Relaxed structures: P63/mmc MoSe2(0001) on P42/m La2Pd2O5(100)

4 cells of MoSe2(0001) on 1 of La2Pd2O5(100), with [1-100] along [001]; the film is strained by +0.9% and −2.1% in the plane and +0.5% along its normal. The learned potential PET-MAD placed the film on the substrate, for up to three pairs of terminations. DFT then relaxed up to 6 Å on each side of the interface, with the rest of the substrate held and the rest of the film rigid, and the same atoms of each slab alone.

The slab of P42/m La2Pd2O5(100) alone (16 La, 40 O and 16 Pd atoms), relaxed in r2SCAN+rVV10:
72
Lattice="5.6108 0 0 0 6.6778 0 0 0 40.32" pbc="T T F"
O 4.082 0.408 6.947
La 5.45 1.923 7.652
O 4.24 3.913 8.221
O 1.417 3.99 8.171
La 2.979 5.958 8.478
Pd 2.761 2.702 8.938
O 1.38 1.311 9.467
Pd 0.048 4.626 9.505
O 4.141 1.349 9.594
O 4.185 5.35 10.738
Pd 5.609 2.057 10.816
O 1.47 5.348 10.775
Pd 2.825 3.996 11.428
La 2.797 0.708 11.723
O 1.382 2.719 12.148
O 4.261 2.724 12.167
La 0 4.918 12.77
O 1.403 0 13.483
O 4.208 0 13.483
La 0 1.76 14.197
O 1.36 3.973 14.822
O 4.251 3.973 14.822
La 2.805 5.965 15.243
Pd 2.805 2.705 15.548
O 1.445 1.339 16.188
O 4.165 1.339 16.188
Pd 0 4.614 16.189
Pd 0 2.064 17.456
O 1.445 5.339 17.456
O 4.165 5.339 17.456
Pd 2.805 3.973 18.097
La 2.805 0.713 18.401
O 1.36 2.705 18.823
O 4.251 2.705 18.823
La 0 4.918 19.448
O 1.403 0 20.161
O 4.208 0 20.161
La 0 1.76 20.874
O 1.36 3.973 21.5
O 4.251 3.973 21.5
La 2.805 5.965 21.921
Pd 2.805 2.705 22.226
O 1.445 1.339 22.866
O 4.165 1.339 22.866
Pd 0 4.614 22.866
Pd 0 2.064 24.134
O 1.445 5.339 24.134
O 4.165 5.339 24.134
Pd 2.805 3.973 24.775
La 2.805 0.713 25.079
O 1.36 2.705 25.5
O 4.251 2.705 25.5
La 0 4.918 26.126
O 1.403 0 26.839
O 4.208 0 26.839
La 0 1.76 27.552
O 1.345 3.963 28.163
O 4.231 3.967 28.18
La 2.814 5.977 28.605
Pd 2.787 2.693 28.905
O 4.134 1.323 29.544
Pd 5.61 4.621 29.521
O 1.431 1.332 29.572
O 1.469 5.338 30.736
Pd 5.56 2.059 30.804
O 4.239 5.375 30.889
Pd 2.851 3.984 31.396
La 2.621 0.732 31.825
O 1.37 2.76 32.096
O 4.192 2.678 32.154
La 0.174 4.722 32.691
O 1.482 6.314 33.362

The strained slab of P63/mmc MoSe2(0001) alone (16 Mo and 32 Se atoms), relaxed in r2SCAN+rVV10:
48
Lattice="5.6108 0 0 0 6.6778 0 0 0 38.4" pbc="T T F"
Se 2.167 1.32 7.635
Se 4.972 2.989 7.635
Se 2.167 4.659 7.635
Se 4.972 6.328 7.635
Mo 0.285 1.32 9.297
Mo 3.091 2.989 9.297
Mo 0.285 4.659 9.297
Mo 3.091 6.328 9.297
Se 2.167 1.32 10.961
Se 4.972 2.989 10.961
Se 2.167 4.659 10.961
Se 4.972 6.328 10.961
Se 0.281 1.325 14.242
Se 3.087 2.994 14.242
Se 0.281 4.664 14.242
Se 3.087 6.333 14.242
Mo 2.163 1.325 15.907
Mo 4.969 2.994 15.907
Mo 2.163 4.664 15.907
Mo 4.969 6.333 15.907
Se 0.282 1.325 17.572
Se 3.088 2.995 17.572
Se 0.282 4.664 17.572
Se 3.088 6.334 17.572
Se 2.155 1.323 20.832
Se 4.96 2.992 20.832
Se 2.155 4.662 20.832
Se 4.96 6.331 20.832
Mo 0.274 1.322 22.496
Mo 3.079 2.992 22.496
Mo 0.274 4.661 22.496
Mo 3.079 6.331 22.496
Se 2.154 1.322 24.161
Se 4.959 2.991 24.161
Se 2.154 4.661 24.161
Se 4.959 6.33 24.161
Se 0.272 1.325 27.461
Se 3.078 2.995 27.461
Se 0.272 4.664 27.461
Se 3.078 6.334 27.461
Mo 2.156 1.326 29.117
Mo 4.961 2.996 29.117
Mo 2.156 4.665 29.117
Mo 4.961 6.334 29.117
Se 0.272 1.327 30.779
Se 3.078 2.996 30.779
Se 0.272 4.666 30.779
Se 3.078 6.335 30.779
